Relaxed surfaces of V10Si3Ge3 (Fmm2)

Miller indices refer to the conventional cell with roughly a = 4.8 Å, b = 13.4 Å, c = 13.3 Å. A slab's termination, or an adsorbate's site, needn't be the most stable one. Unless it was free, the lattice is the bulk crystal's, which may come from another functional.

A (111) slab (9 Ge, 9 Si and 30 V atoms, net moment 4.3 μB), relaxed in r2SCAN with the first 16 atoms held:
48
Lattice="7.0997 0 0 0.7881 7.0653 0 0 0 26.6116" pbc="T T F"
V 2.024 2.481 11.513
Ge 6.897 6.118 11.893
V 4.824 1.209 12.132
Si 2.559 0.123 12.249
V 6.539 3.648 12.273
V 2.024 5.038 12.363
Ge 4.031 3.536 12.611
V 0.306 0.948 13.007
V 4.824 5.685 13.621
Si 1.11 3.069 14.012
V 3.079 1.566 14.245
V 5.758 2.951 14.369
Si 2.559 6.484 14.366
V 7.405 5.37 14.478
Ge 5.321 0.49 14.722
V 3.079 4.134 15.099
V 3.466 3.828 7.555
Ge 0.528 0.43 7.723
Si 4.096 1.477 7.816
V 1.168 5.005 7.956
V 6.312 2.591 8.062
Ge 5.605 4.987 8.22
V 3.482 6.408 8.36
V 1.874 2.321 8.805
V 5.569 0.047 9.306
Si 2.635 4.442 9.876
V 4.652 2.975 9.969
Si 3.371 0.871 10.114
V 7.286 4.372 10.051
V 1.881 6.77 10.279
Ge 6.878 1.886 10.519
V 4.656 5.56 10.823
V 0.45 1.055 15.769
Ge 5.337 4.72 16.099
V 4.034 6.874 16.341
Si 1.752 5.742 16.51
V 4.987 2.232 16.581
V 0.454 3.638 16.622
Ge 2.496 2.162 16.756
V 6.657 6.572 17.32
V 3.254 4.313 17.848
V 1.641 0.178 18.3
Si 6.685 1.634 18.289
V 5.918 3.963 18.543
V 4.046 1.595 18.697
Si 1.01 5.118 18.802
Ge 4.626 6.17 18.904
V 1.641 2.766 19.102

A (135) slab (15 Ge, 15 Si and 50 V atoms, net moment 3.2 μB), relaxed in r2SCAN with the first 24 atoms held:
80
Lattice="9.7624 0 0 1.1648 10.5252 0 0 0 24.1181" pbc="T T F"
Ge 7.488 8.719 10.366
Si 9.485 0.174 10.517
V 10.076 5.404 10.544
V 4.84 9.324 10.639
V 3.81 2.81 11.413
Si 7.765 1.427 11.55
V 8.34 6.669 11.587
Si 1.165 3.392 11.72
V 5.533 0.316 11.89
V 2.429 9.367 11.991
V 5.888 5.135 12.05
V 2.765 5.242 12.139
Ge 0.972 7.31 12.061
Ge 4.242 7.323 12.072
V 9.108 9.506 12.106
V 8.282 3.805 12.233
Ge 2.884 0.701 12.432
Si 6.046 2.681 12.583
V 6.637 7.911 12.61
V 0.236 1.306 12.705
V 10.133 5.317 13.479
Si 4.326 3.934 13.616
V 4.9 9.176 13.654
Si 7.488 5.899 13.786
Si 6.082 6.814 7.344
V 5.553 1.353 7.502
V 1.667 8.511 7.501
Si 9.004 9.235 7.553
Ge 1.459 2.37 7.815
Ge 7.769 2.367 7.814
V 3.721 5.812 7.89
V 2.915 0.237 8.002
V 6.086 4.411 7.981
V 9.631 0.379 8.122
V 9.335 4.276 8.071
Si 4.256 8.226 8.137
V 6.495 9.267 8.115
Ge 1.119 6.202 8.236
V 3.903 2.839 8.472
V 8.284 6.924 8.506
V 7.237 0.373 9.376
V 2.041 4.151 9.492
Si 2.636 9.46 9.496
Si 4.609 0.857 9.691
V 10.144 8.359 9.763
V 9.3 2.625 9.941
V 5.771 6.923 9.909
Ge 4.418 4.797 10.023
Ge 7.64 4.887 9.965
V 2.83 7.012 10.004
V 6.202 2.746 10.066
V 1.969 1.31 10.175
V 2.082 2.813 13.95
V 7.582 1.336 14.073
V 2.383 7.617 14.135
Ge 10.559 9.836 14.123
V 4.53 1.49 14.221
V 9.184 7.685 14.205
Ge 7.332 9.74 14.167
V 4.851 6.277 14.375
Ge 9.199 3.245 14.473
Si 2.579 5.177 14.637
V 3.171 10.423 14.723
V 6.558 3.756 14.757
V 6.678 7.701 15.604
V 0.144 1.231 15.726
Si 4.095 8.374 15.843
V 4.165 3.729 16.012
V 8.45 5.413 16.019
Si 0.949 6.406 15.998
V 5.596 10.316 16.055
V 1.176 3.889 16.176
V 1.531 8.799 16.238
V 8.886 10.248 16.159
Ge 2.594 1.736 16.317
Ge 6.013 1.73 16.34
V 3.508 6.146 16.642
V 8.231 2.729 16.704
Ge 5.967 5.404 16.725
Si 8.898 7.839 16.768

A (153) slab (15 Ge, 15 Si and 50 V atoms, net moment 4.2 μB), relaxed in r2SCAN with the first 24 atoms held:
80
Lattice="9.7555 0 0 -1.1519 10.5266 0 0 0 24.1492" pbc="T T F"
Ge 1.573 5.837 10.368
Si 4.73 3.867 10.532
V 4.175 9.101 10.556
V 8.673 5.264 10.667
V 8.831 1.194 11.415
Si 3.01 2.616 11.566
V 2.471 7.862 11.58
Ge 6.167 0.645 11.729
V 0.796 3.747 11.957
V 6.256 5.223 12.005
V -0.059 9.449 12.024
V 3.194 5.071 12.138
Ge 8.095 7.238 12.095
Si 4.823 7.255 12.081
V 6.635 9.29 12.148
V 3.511 0.244 12.236
Ge 7.887 3.334 12.436
Si 1.289 1.364 12.6
V 0.733 6.598 12.624
V 5.232 2.761 12.734
V 4.237 9.218 13.482
Si 9.324 0.113 13.633
V 8.785 5.359 13.648
Ge 1.573 8.669 13.797
Ge 3.11 5.337 7.447
Si 0.161 7.774 7.372
V 0.845 2.618 7.469
V 5.567 6.057 7.505
Ge 6.472 1.638 7.825
Si 2.994 1.644 7.947
V 7.873 3.814 7.977
V 7.574 8.767 7.959
V 0.175 10.187 8.017
V 4.889 3.626 8.144
V 0.597 5.326 8.092
V 3.413 10.296 8.072
Si 8.107 6.349 8.164
Ge 4.963 8.349 8.235
V 8.908 1.138 8.497
V 2.365 7.649 8.524
V 2.515 3.657 9.371
Si 6.478 5.113 9.516
V 5.935 10.373 9.485
Ge -0.129 3.185 9.691
V 4.233 6.224 9.818
V 4.528 1.426 9.935
V -0.151 7.663 9.934
V 6.679 7.568 10.035
Ge 1.74 9.66 9.985
Si 8.272 9.769 10.034
V 1.466 1.244 10.091
V 6.969 2.738 10.173
V 7.096 1.236 13.985
V 2.813 2.725 14.092
Ge 4.636 4.731 14.148
V 6.215 6.956 14.122
V -0.22 2.563 14.246
Si 1.426 4.817 14.163
V 3.28 6.851 14.22
V 8.676 8.3 14.386
Ge 4.449 0.795 14.482
Si 6.427 9.389 14.64
V 7.013 4.112 14.714
V 1.798 0.311 14.792
V 0.808 6.784 15.594
V 5.2 2.805 15.727
Ge 7.943 6.171 15.932
V 9.156 0.322 16.027
V -0.238 4.246 16.036
Si 4.791 8.162 15.992
V 2.894 4.358 16.129
V 2.549 9.175 16.067
V 6.221 0.176 16.191
Si 7.629 2.307 16.221
V 5.347 5.76 16.258
Ge 1.266 2.296 16.377
V 3.503 1.334 16.715
V 7.32 8.463 16.67
Ge 0.047 9.134 16.719
Si 2.985 6.735 16.8

A (151) slab (15 Ge, 15 Si and 50 V atoms, net moment 4.6 μB), relaxed in r2SCAN with the first 30 atoms held:
80
Lattice="7.0997 0 0 -3.1591 13.0117 0 0 0 25.2661" pbc="T T F"
V 2.812 1.062 10.735
Si 3.475 3.706 10.717
V 4.388 6.273 10.746
V 1.023 3.384 10.911
Si -0.6 9.892 10.909
V -2.065 11.937 10.872
Ge 2.162 7.399 11.091
Ge 2.95 10.474 11.877
V 0.227 1.454 12.071
V 0.089 5.946 12.122
Si -1.388 7.981 12.058
V 5.443 3.807 12.235
V 0.708 11.601 12.215
Ge 4.819 1.148 12.255
V 2.67 5.15 12.568
V 0.877 8.882 12.676
V 2.812 2.45 13.044
V -1.923 10.251 13.033
Si -1.261 12.894 13.016
Si 4.924 6.069 13.208
V 3.458 8.114 13.17
V 3.387 12.572 13.209
Ge 0.585 3.576 13.389
Ge 1.374 6.651 14.175
V 5.612 2.123 14.42
Si 4.135 4.158 14.357
V 2.591 10.642 14.369
V -0.869 7.778 14.513
V 0.708 12.995 14.533
Ge 0.083 10.337 14.553
Ge 2.069 4.826 7.285
Si 4.965 2.772 7.392
Ge 0.889 8.717 7.499
V 3.409 9.149 7.486
V 6.365 0.626 7.591
V 0.035 6.215 7.835
V 1.347 11.274 7.757
V 0.091 3.466 8.147
V -1.307 12.751 8.108
Si 4.091 0.743 8.4
Si 4.979 7.379 8.402
V 4.329 4.893 8.481
V 2.55 7.111 8.511
V -1.056 9.991 8.514
V 2.637 2.732 8.635
Ge 3.77 11.259 8.645
Ge 0.571 1.32 9.583
V 1.789 5.296 9.796
V 1.672 9.784 9.818
Si 0.193 11.832 9.788
V 5.378 2.36 9.922
V -0.1 7.621 9.904
Ge -0.737 4.912 9.974
V 4.249 9.002 10.221
V 2.457 12.708 10.335
V 1.087 1.314 14.901
V -0.706 5.048 15.033
Si 4.296 9.126 15.27
V -1.868 11.69 15.328
V 1.876 4.268 15.437
V 3.645 6.446 15.365
Si 3.341 2.217 15.47
V 1.837 8.732 15.484
Ge 2.95 12.729 15.684
Ge -0.208 2.787 16.618
V 4.6 4.038 16.748
V 0.919 11.346 16.678
V 1.033 6.918 16.755
V -0.854 9.153 16.787
Si 2.601 0.3 16.858
Ge -1.438 6.624 16.988
V 3.46 10.526 17.064
V 4.844 1.317 17.158
V 3.486 7.865 17.38
V 2.22 2.804 17.509
Si 2.67 5.334 17.634
V 0.326 0.406 17.668
V 0.229 4.854 17.827
Si -1.445 11.28 17.87
Ge 1.445 9.217 17.97

A (115) slab (15 Ge, 15 Si and 50 V atoms, net moment 4.6 μB), relaxed in r2SCAN with the first 30 atoms held:
80
Lattice="7.1091 0 0 3.1736 13.0081 0 0 0 25.2484" pbc="T T F"
V 0.65 0.575 10.702
V 5.371 8.341 10.748
Ge 4.483 10.93 10.699
V 6.024 2.723 10.806
Si 7.515 4.748 10.892
V 9.098 11.24 10.933
Si 3.174 7.237 11.081
Ge 3.961 4.16 11.872
Si 6.728 6.661 12.04
V 5.145 0.126 12.07
V 8.225 8.696 12.112
Ge 2.651 0.479 12.233
V 1.737 3.054 12.19
V 6.511 10.836 12.246
V 1.898 5.776 12.639
V 3.657 9.465 12.574
Ge 6.845 1.748 12.995
V 6.185 4.4 12.997
V 3.797 12.166 13.044
V 4.449 6.548 13.102
V 4.35 2.057 13.229
Si 5.941 8.574 13.188
Si 8.709 11.062 13.377
Ge 2.387 7.986 14.168
Si 5.154 10.486 14.336
V 3.571 3.952 14.366
V 6.651 12.522 14.408
V 1.763 1.654 14.542
Ge 1.077 4.304 14.529
V 7.272 6.88 14.486
Ge 3.082 9.791 7.296
Si 5.996 11.887 7.373
V 4.377 5.387 7.491
Ge 1.878 5.897 7.498
V 4.203 1.058 7.6
V 2.411 3.352 7.77
V 8.17 8.422 7.816
V 6.779 1.932 8.105
V 8.211 11.166 8.147
Ge 5.994 7.221 8.297
Si 1.922 0.897 8.378
V 5.354 9.754 8.437
V 7.028 4.614 8.507
V 3.528 7.487 8.555
V 3.63 11.926 8.579
Si 4.764 3.368 8.695
Ge 5.524 0.31 9.572
Si 1.204 2.815 9.773
V 2.685 4.868 9.821
V 2.764 9.293 9.802
V 8.054 7.021 9.907
V 6.416 12.296 9.901
Ge 7.362 9.709 9.963
V 5.241 5.63 10.222
V 3.467 1.933 10.317
V 6.012 0.292 14.905
V 7.423 9.62 14.998
V 6.228 2.933 15.329
Ge 5.301 5.516 15.266
V 4.648 8.213 15.341
V 2.871 10.389 15.403
V 2.797 5.907 15.462
Si 4.359 12.428 15.458
Si 3.978 1.908 15.655
V 1.956 3.286 16.643
Ge 7.894 11.868 16.612
V 5.62 10.614 16.73
V 7.323 5.487 16.791
V 2.032 7.691 16.759
Si 0.441 1.339 16.856
Ge 6.674 8.001 16.94
V 2.702 0.379 17.106
V 4.437 4.042 17.077
V 4.469 6.779 17.409
V 3.205 11.881 17.486
V 5.256 1.255 17.619
Ge 3.684 9.32 17.729
V 8.296 9.792 17.806
Si 6.679 3.372 17.856
Si 2.478 5.404 17.869

A (111) slab (9 Ge, 9 Si and 30 V atoms, net moment 4.7 μB), relaxed in r2SCAN with the first 18 atoms held:
48
Lattice="7.0997 0 0 0.7881 7.0653 0 0 0 26.6431" pbc="T T F"
V 1.882 2.356 10.898
V 5.612 0.028 11.513
Si 2.687 4.478 11.903
V 4.655 2.974 12.136
Si 3.347 0.827 12.257
V 7.334 4.359 12.26
V 1.882 6.778 12.369
Ge 6.897 1.898 12.613
V 4.655 5.542 12.99
V 2.024 2.481 13.636
Ge 6.897 6.118 14.017
V 4.824 1.209 14.256
Si 2.559 0.123 14.373
V 6.539 3.648 14.397
V 2.024 5.038 14.487
Ge 4.031 3.536 14.735
V 0.306 0.948 15.131
V 4.824 5.685 15.745
V 7.125 1.284 7.502
Si 4.871 2.208 7.823
Si 4.219 5.793 7.852
V 1.761 5.908 7.933
V 6.221 4.284 8.077
Ge 1.417 3.273 8.241
V 2.622 1.002 8.322
V 6.209 6.947 8.791
V 3.606 3.831 9.333
Ge 0.553 0.423 9.875
V 6.395 2.609 9.987
Si 4.167 1.548 10.119
V 1.017 5.012 10.08
V 3.583 6.451 10.303
Ge 5.589 4.924 10.535
Si 1.126 3.088 16.104
V 3.096 1.559 16.34
Si 2.53 6.461 16.51
V 5.754 2.989 16.573
V 7.413 5.375 16.63
Ge 5.365 0.524 16.757
V 3.067 4.175 17.301
V 0.498 1.068 17.83
V 4.089 6.985 18.299
Ge 5.283 4.724 18.383
V 0.488 3.736 18.521
V 4.985 2.09 18.715
Si 1.831 5.809 18.805
Ge 2.49 2.203 18.901
V 6.673 6.708 19.122

A (131) slab (12 Ge, 12 Si and 40 V atoms, net moment 2 μB), relaxed in r2SCAN with the first 26 atoms held:
64
Lattice="7.0997 0 0 2.3644 9.4717 0 0 0 26.6982" pbc="T T F"
Si 2.559 0.276 10.97
V 7.327 4.994 10.987
Ge 4.819 4.743 11.239
V 2.812 6.197 11.689
Ge 6.109 1.075 11.767
V 3.867 2.251 11.821
Ge 7.685 7.373 11.751
Si 1.899 3.699 12.285
Si 4.135 8.172 12.548
V 6.546 3.434 12.551
V 1.236 1.139 12.943
V 6.401 9.196 12.929
V 5.612 6.214 13.104
V 8.982 8.572 13.594
V 3.867 4.166 13.732
V 8.193 5.55 13.729
V 5.75 1.843 14.144
Si 3.347 6.596 14.127
Ge 3.242 1.592 14.396
V 1.236 3.046 14.846
Ge 6.109 4.222 14.908
Ge 6.897 7.395 14.924
V 4.655 8.571 14.978
Si 0.322 0.548 15.442
V 4.97 0.283 15.708
Si 2.559 5.021 15.706
V 2.543 5.285 7.548
V 4.473 0.794 7.599
V 1.908 2.34 7.588
Si 4.214 3.434 7.634
V 8.943 8.133 7.786
Ge 6.386 7.772 7.973
Ge 6.884 1.016 8.466
Ge 7.588 4.18 8.581
V 4.461 9.333 8.617
V 5.372 5.379 8.724
Si 3.469 6.841 9.142
Si 3.377 1.906 9.415
V 8.115 6.598 9.355
V 5.621 2.853 9.759
V 2.803 4.292 9.775
V 7.184 9.373 9.933
V 1.075 2.223 10.395
V 5.442 7.308 10.564
V 2.676 8.717 10.55
V 4.819 6.043 16.106
V 2.041 7.482 16.1
V 4.058 3.099 16.31
V 7.408 5.397 16.736
V 2.291 0.999 16.911
V 6.608 2.41 16.895
Si 1.739 3.381 17.254
V 6.518 8.172 17.341
Ge 4.011 7.882 17.629
V 9.184 9.415 17.922
Ge 4.624 1.136 18.09
V 3.018 5.398 18.063
Ge 5.36 4.285 18.216
Si 8.231 6.96 18.582
V 5.774 6.609 18.935
Si 0.902 1.87 19.046
V 3.212 2.976 19.091
V 7.786 4.528 19.079
V 2.616 0.056 19.174

A (133) slab (12 Ge, 12 Si and 40 V atoms, net moment 3.9 μB), relaxed in r2SCAN with the first 24 atoms held:
64
Lattice="9.4739 0 0 4.7299 8.5322 0 0 0 24.8999" pbc="T T F"
Ge 6.295 2.582 10.628
Ge 4.697 5.434 10.615
V 7.162 5.137 11.06
V 5.756 7.884 11.206
Si 3.131 0.726 11.278
V 7.838 0.7 11.297
V 10.506 2.113 11.33
V 11.883 4.85 11.49
Si 11.023 7.399 11.933
Ge 9.425 4.543 11.951
V 8.591 7.109 12.367
V 5.246 1.31 12.533
Si 3.131 2.693 12.592
V 7.838 2.686 12.622
V 5.248 4.051 12.688
V 3.801 6.82 12.8
Ge 9.441 0.837 13.242
Ge 6.295 6.516 13.255
V 2.432 0.54 13.687
V 10.5 3.287 13.832
V 7.838 4.635 13.923
Si 3.131 4.66 13.905
V 10.506 6.048 13.957
V 7.153 0.253 14.117
Si 7.871 3.296 7.215
V 10.04 2.247 7.401
V 2.836 3.168 7.427
V 10.062 4.786 7.589
V 8.715 7.722 7.765
Ge 4.695 1.645 7.894
Ge 11.194 7.161 7.873
Si 7.781 5.387 8.397
V 7.11 1.23 8.454
V 5.725 3.965 8.532
V 3.144 5.164 8.643
V 5.723 6.815 8.765
V 2.438 0.988 8.961
Ge 9.413 0.647 9.296
Si 10.998 3.519 9.43
V 8.566 3.249 9.727
V 9.953 5.896 9.893
V 5.218 0.122 10.004
V 12.554 7.246 9.973
Si 7.84 7.264 9.962
V 3.796 2.897 10.182
Si 6.283 2.781 14.53
Ge 9.453 8.473 14.57
V 3.826 2.484 14.96
V 5.218 5.191 15.204
Si 12.627 6.674 15.226
V 7.879 6.68 15.262
V 8.47 2.157 15.431
V 5.225 8.081 15.397
Ge 1.508 1.859 15.891
Ge 9.391 4.654 15.944
V 11.914 4.419 16.193
V 10.52 7.039 16.381
V 5.827 1.396 16.491
V 3.25 0.244 16.577
V 6.945 4.265 16.56
Si 7.865 0.04 16.743
Si 6.39 6.688 17.116
Ge 4.577 3.504 17.311
V 4.08 6.021 17.376

A (001) slab (6 Ge, 6 Si and 20 V atoms, net moment 0.6 μB), relaxed in r2SCAN with the first 13 atoms held:
32
Lattice="4.731 0 0 -2.3655 6.704 0 0 0 26.5857" pbc="T T F"
Si -1.183 3.352 10.627
Si 1.183 3.352 10.627
V 2.365 1.353 11.596
V 0 5.351 11.596
Ge 0 0 11.77
V 0 2.358 12.612
V 2.365 4.346 12.612
V 1.171 0 14.016
V 3.56 0 14.016
Ge 2.365 2.223 13.974
Ge 0 4.481 13.974
V 0 2.33 15.349
V 2.365 4.374 15.349
Ge 2.365 4.487 7.241
Ge 0 2.182 7.26
V -1.163 6.683 7.485
V 1.163 6.683 7.485
V 2.365 2.308 8.601
V 0 4.388 8.601
Si 0 6.7 9.587
V 0 1.343 9.682
V 2.365 5.371 9.658
Si 0 -0.001 16.187
V 2.365 1.292 16.395
V 0 5.409 16.397
Si 1.183 3.35 17.276
Si 3.548 3.35 17.276
V 0 1.348 18.256
V 2.365 5.354 18.257
Ge 2.365 0 18.846
V 2.365 2.492 19.232
V 0 4.213 19.229

A (011) slab (9 Ge, 9 Si and 30 V atoms, net moment 1.4 μB), relaxed in r2SCAN with the first 18 atoms held:
48
Lattice="4.731 0 0 0 9.4739 0 0 0 28.782" pbc="T T F"
Ge 0 4.778 12.028
Ge 2.365 7.909 12.017
V 2.365 3.698 12.861
V 0 8.956 12.915
Si 1.183 1.599 13.588
Si 3.548 1.599 13.588
V 1.171 6.365 13.618
V 3.56 6.365 13.618
V 0 3.704 14.29
V 2.365 8.958 14.307
Ge 2.365 4.762 15.159
Si 0 7.91 15.165
V 0 0.869 15.686
V 2.365 2.298 15.694
V 0 5.658 16.207
V 2.365 7.051 16.211
Ge 2.365 0.034 16.765
Ge 0 3.165 16.754
Ge 0 3.184 7.274
V 2.365 4.062 8.162
V 0 8.545 8.2
Si 1.192 6.312 8.687
Si 3.539 6.312 8.687
V 1.168 1.642 8.934
V 3.563 1.642 8.934
V 2.365 8.424 9.493
V 0 4.275 9.579
Si 2.365 3.2 10.445
Ge 0 0.011 10.471
V 2.365 5.637 10.887
V 0 7.015 10.9
V 2.365 0.934 11.468
V 0 2.328 11.473
V 2.365 4.216 17.61
V 0 8.464 17.61
V 1.188 1.61 18.338
V 3.543 1.61 18.338
Si 1.188 6.334 18.314
Si 3.543 6.334 18.314
V 0 4.224 19.071
V 2.365 8.439 19.097
Si 2.365 3.163 19.878
Ge 0 0.052 20.069
V 0 7.042 20.327
V 2.365 5.593 20.417
V 2.365 0.862 20.726
V 0 2.555 20.764
Ge 0 4.966 21.621

A (031) slab (15 Ge, 15 Si and 50 V atoms, net moment 1.3 μB), relaxed in r2SCAN with the first 24 atoms held:
80
Lattice="4.731 0 0 0 21.1717 0 0 0 24.4424" pbc="T T F"
V 0 2.094 10.443
V 0 9.091 10.624
V 0 12.19 10.628
Si 2.365 16.988 10.803
Ge 0 19.133 11.519
V 2.365 2.719 11.687
V 2.365 5.856 11.669
V 2.365 12.835 11.903
V 0 16.688 12.124
V 1.171 0.092 12.231
V 3.56 0.092 12.231
Ge 0 7.106 12.228
Si 1.183 10.638 12.217
Si 3.548 10.638 12.217
Ge 0 14.17 12.207
V 0 4.574 12.301
V 2.365 8.444 12.562
V 2.365 15.44 12.743
V 2.365 18.539 12.748
Si 0 2.166 12.923
Ge 2.365 4.311 13.639
V 0 9.068 13.807
V 0 12.206 13.788
V 0 19.184 14.023
Ge 0 6.451 7.167
V 2.365 11.025 7.545
V 2.365 14.415 7.509
V 2.365 0.113 7.75
Ge 0 1.556 7.771
Ge 0 15.637 7.805
Si 1.201 19.05 7.942
Si 3.53 19.05 7.942
V 0 4.082 7.966
V 1.213 8.484 8.096
V 3.518 8.484 8.096
V 0 13.101 8.26
V 2.365 16.865 8.391
V 2.365 5.873 8.467
V 2.365 2.715 8.569
Si 0 10.609 8.556
Ge 2.365 12.806 9.375
V 0 20.694 9.425
V 0 17.542 9.53
V 0 6.51 9.794
V 2.365 10.34 9.979
Ge 2.365 0.742 10.138
Si 1.187 4.305 10.103
Si 3.544 4.305 10.103
V 1.174 14.942 10.087
V 3.557 14.942 10.087
Ge 2.365 7.8 10.165
V 2.365 19.381 10.194
V 2.365 1.867 14.218
Ge 2.365 13.496 14.272
Si 1.188 16.976 14.333
Si 3.543 16.976 14.333
Ge 2.365 20.517 14.289
V 1.175 6.415 14.368
V 3.556 6.415 14.368
V 2.365 10.937 14.45
V 0 14.782 14.633
V 0 3.712 14.895
V 0 0.605 14.955
Si 2.365 8.495 15.03
V 2.365 18.563 15.87
Ge 0 10.687 15.962
V 2.365 15.404 15.989
V 2.365 4.42 16.102
V 0 8.169 16.121
V 1.221 12.866 16.355
V 3.51 12.866 16.355
Si 1.2 2.222 16.483
Si 3.531 2.222 16.483
V 0 17.221 16.466
Ge 0 5.645 16.623
V 2.365 0.002 16.668
Ge 0 19.75 16.66
V 2.365 6.945 16.867
V 2.365 10.107 16.89
Si 0 14.873 17.171

A (113) slab (12 Ge, 12 Si and 40 V atoms, net moment 5.3 μB), relaxed in r2SCAN with the first 22 atoms held:
64
Lattice="7.1091 0 0 -2.3613 9.4654 0 0 0 27.1595" pbc="T T F"
V -1.711 7.782 11.585
V 1.111 9.205 11.572
V 2.69 2.7 11.769
V 6.024 0.376 12.208
V 5.231 3.334 12.403
V 0.976 4.744 12.417
Si 0.406 2.32 12.782
V 2.784 7.016 12.804
Ge 0.29 7.318 13.048
V 5.371 5.84 13.514
V 1.737 0.362 13.631
Ge 3.961 1.512 13.59
Si 3.174 4.688 13.569
Ge 4.483 8.364 14.094
Si -0.381 3.897 14.36
V 1.989 8.608 14.397
V 6.185 1.471 14.74
V 1.898 2.894 14.727
V 1.116 5.854 14.924
V 4.449 3.53 15.363
V 3.657 6.488 15.558
V -0.598 7.898 15.573
Ge 4.684 4.852 7.297
V 2.532 3.594 7.56
Ge 0.452 2.173 7.8
Si 0.51 6.998 7.942
V 5.069 2.223 8.046
V -0.188 4.673 8.446
V 2.69 6.016 8.525
V 1.843 9.15 8.639
V 5.225 6.653 9.101
V 6.778 0.334 9.333
V 2.52 1.64 9.275
Si -0.432 8.64 9.427
V 4.333 3.837 9.631
Ge 1.813 4.203 9.957
Si 4.72 1.552 10.433
V -0.198 2.702 10.391
Ge 3.166 7.831 10.377
V 0.905 6.718 10.501
Ge -1.058 5.205 10.944
Si 1.21 0.731 11.201
V 3.564 5.462 11.241
V 3.566 0.691 15.948
Si -1.18 5.489 15.95
Ge 1.081 1 16.201
V 3.839 8.946 16.646
Ge 2.409 4.675 16.737
V 0.196 3.492 16.759
Si 1.606 7.833 16.767
Ge 5.307 1.995 17.195
V 2.799 2.349 17.523
Si 5.193 7.044 17.721
V 0.341 5.933 17.839
V 4.65 4.572 17.89
V -0.43 9.014 18.037
V 2.915 6.6 18.524
V 4.44 0.143 18.619
V 0.225 1.566 18.701
V 2.073 3.907 19.158
Si 4.292 8.706 19.208
Ge -0.422 4.035 19.363
V 4.57 2.624 19.585
Si 2.475 1.325 19.754
